Relaxed point defects in Ag2HgSnTe4 (I-42m)

Each is one defect in a periodic cell, named by the atoms that it adds and removes. Nearby atoms may have rearranged, and its site needn't be the most stable one. Unless it was free, the lattice is the bulk crystal's, which may come from another functional.

Ag in place of one Hg atom (Ag33Hg15Sn16Te64, charge -1), relaxed in r2SCAN+rVV10:
128
Lattice="12.8651 12.8651 0 -12.8651 12.8651 0 0 12.8651 12.8826" pbc="T T T"
Sn -3.217 9.659 0.004
Hg -6.469 12.869 0.002
Hg -0.005 12.87 0
Hg 6.462 12.869 0.004
Sn 3.218 16.1 0.006
Sn 9.678 16.068 0.044
Hg -0.004 19.337 0.001
Hg 6.436 19.302 0.014
Sn 3.193 22.552 0.048
Ag -0.008 25.725 0.008
Te 11.266 14.462 1.627
Te 1.583 24.122 1.64
Te 1.636 4.777 1.668
Te -1.642 8.059 1.663
Te 4.784 8.066 1.666
Te -4.815 11.222 1.673
Te 1.623 11.219 1.677
Te 8.073 11.213 1.669
Te -8.099 14.504 1.663
Te -1.653 14.501 1.67
Te 4.787 14.495 1.668
Te -4.814 17.652 1.676
Te 1.616 17.661 1.676
Te 8.058 17.656 1.671
Te -1.663 20.947 1.657
Te 4.792 20.925 1.666
Ag -3.208 6.424 3.22
Ag -0.003 9.636 3.236
Ag 6.438 9.647 3.214
Ag -3.217 12.858 3.225
Ag 3.227 12.855 3.228
Ag 9.681 12.877 3.185
Ag -6.449 16.068 3.212
Ag -0.009 16.083 3.237
Ag 6.442 16.073 3.229
Ag 12.846 16.064 3.196
Ag -9.644 19.283 3.209
Ag -3.211 19.299 3.204
Ag 3.223 19.296 3.222
Ag 0.011 22.522 3.198
Ag 6.423 22.51 3.232
Ag 3.198 25.696 3.189
Te 1.593 27.299 4.749
Te 1.6 7.997 4.771
Te -1.566 11.282 4.784
Te 4.877 11.279 4.781
Te -4.845 14.442 4.768
Te 1.594 14.439 4.775
Te 8.044 14.425 4.752
Te -7.998 17.713 4.773
Te -1.575 17.725 4.781
Te 4.869 17.711 4.779
Te 11.308 17.706 4.763
Te -4.838 20.87 4.764
Te 1.584 20.877 4.756
Te 8.031 20.873 4.771
Te -1.565 24.144 4.761
Te 4.857 24.156 4.77
Sn -0.013 6.45 6.44
Hg 3.206 9.669 6.449
Sn -6.435 12.874 6.44
Sn 6.433 12.899 6.444
Hg -9.662 16.081 6.426
Hg 9.648 16.092 6.423
Sn -6.434 19.313 6.442
Sn 0.013 19.31 6.446
Sn 6.434 19.313 6.443
Hg -3.211 22.531 6.435
Hg 3.215 22.517 6.43
Sn -0.002 25.746 6.429
Sn 0.001 12.881 6.455
Hg -3.21 16.08 6.451
Hg 3.221 16.089 6.459
Hg 9.648 22.52 6.458
Te 1.567 11.285 8.125
Te -1.592 14.441 8.13
Te 4.826 14.429 8.134
Te -4.867 17.714 8.109
Te 1.561 17.705 8.122
Te 8.005 17.714 8.103
Te -8.027 20.872 8.118
Te -1.599 20.862 8.111
Te 4.839 20.875 8.116
Te 11.286 20.887 8.127
Te -4.876 24.143 8.105
Te 1.565 24.147 8.101
Te 8.005 24.159 8.111
Te -1.595 27.303 8.109
Te 4.842 27.31 8.109
Te 1.57 30.587 8.1
Ag 0.004 22.499 9.65
Ag 0.006 28.947 9.649
Ag 3.189 12.886 9.705
Ag -6.423 16.074 9.666
Ag 0.036 16.052 9.688
Ag -3.214 19.28 9.674
Ag 3.217 19.287 9.668
Ag 9.649 19.304 9.66
Ag -6.434 22.509 9.672
Ag 6.447 22.514 9.656
Ag 12.85 22.539 9.697
Ag -3.228 25.724 9.659
Ag 3.215 25.728 9.658
Ag 9.654 25.715 9.688
Ag -6.427 28.941 9.655
Ag 3.204 32.167 9.673
Te -1.632 17.633 11.208
Te 4.812 17.65 11.211
Te -4.78 20.927 11.215
Te 1.645 20.922 11.218
Te 8.076 20.926 11.217
Te -8.072 24.074 11.214
Te -1.625 24.082 11.202
Te 4.813 24.09 11.209
Te 11.269 24.136 11.241
Te -4.791 27.357 11.221
Te 1.65 27.366 11.215
Te 8.092 27.376 11.224
Te -1.622 30.523 11.208
Te 4.807 30.521 11.205
Te 1.657 33.814 11.225
Te 1.598 14.453 11.272
Sn 3.19 16.068 12.842
Sn 9.671 22.556 12.835
Hg -0.004 19.265 12.878
Hg 6.43 19.303 12.867
Sn 3.217 22.524 12.879
Sn -3.221 28.963 12.879
